Relaxed crystal structures

La2Sb (I4/mmm), relaxed in r2SCAN:
{"group": "I4/mmm", "cell": {"a": 4.633, "c": 18.457}, "sites": [["La", "4c", 0, 0.5, 0], ["La", "4e", 0, 0, 0.3191], ["Sb", "4e", 0, 0, 0.1365]]}

Pt2Sb (Cmc21), relaxed in r2SCAN:
{"group": "Cmc2_1", "cell": {"a": 3.67, "b": 18.15, "c": 6.528}, "sites": [["Pt", "4a", 0, 0.0449, 0], ["Pt", "4a", 0, 0.1796, 0.4523], ["Pt", "4a", 0, 0.3372, 0.6026], ["Pt", "4a", 0, 0.4017, 0.1974], ["Sb", "4a", 0, 0.2144, 0.842], ["Sb", "4a", 0, 0.4549, 0.8307]]}

Pt2Sb (I4/mmm), relaxed in r2SCAN:
{"group": "I4/mmm", "cell": {"a": 3.94, "c": 7.492}, "sites": [["Pt", "4d", 0, 0.5, 0.25], ["Sb", "2a", 0, 0, 0]]}

Pt2Sb (I4/mcm), relaxed in r2SCAN:
{"group": "I4/mcm", "cell": {"a": 5.456, "c": 7.624}, "sites": [["Pt", "8h", 0.1776, 0.6776, 0], ["Sb", "4a", 0, 0, 0.25]]}

Pd2Sb (P-62m), relaxed in r2SCAN:
{"group": "P-62m", "cell": {"a": 7.468, "c": 3.232}, "sites": [["Pd", "3f", 0.2948, 0, 0], ["Pd", "3g", 0.6287, 0, 0.5], ["Sb", "2c", "1/3", "2/3", 0], ["Sb", "1b", 0, 0, 0.5]]}

Pd2Sb (P4/nmm), no spin, relaxed in r2SCAN:
{"group": "P4/nmm", "origin": 1, "cell": {"a": 4.035, "c": 6.613}, "sites": [["Pd", "2a", 0, 0, 0], ["Pd", "2c", 0, 0.5, 0.3225], ["Sb", "2c", 0, 0.5, 0.7212]]}

Pd2Sb (P21/m), no spin, relaxed in r2SCAN:
{"group": "P2_1/m", "cell": {"a": 4.191, "b": 3.932, "c": 6.512, "beta": 100.63}, "sites": [["Pd", "2e", 0.1727, 0.25, 0.1556], ["Pd", "2e", 0.7499, 0.25, 0.5011], ["Sb", "2e", 0.3204, 0.25, 0.7799]]}

Pd2Sb (Pnma), relaxed in r2SCAN:
{"group": "Pnma", "cell": {"a": 7.339, "b": 3.269, "c": 8.734}, "sites": [["Pd", "4c", 0.8877, 0.25, 0.1039], ["Pd", "4c", 0.9445, 0.25, 0.6481], ["Sb", "4c", 0.2524, 0.25, 0.1189]]}

Pd2Sb (Pnma), relaxed in r2SCAN:
{"group": "Pnma", "cell": {"a": 12.874, "b": 3.889, "c": 4.214}, "sites": [["Pd", "4c", 0.0784, 0.25, 0.1229], ["Pd", "4c", 0.2513, 0.25, 0.6233], ["Sb", "4c", 0.8901, 0.25, 0.3764]]}
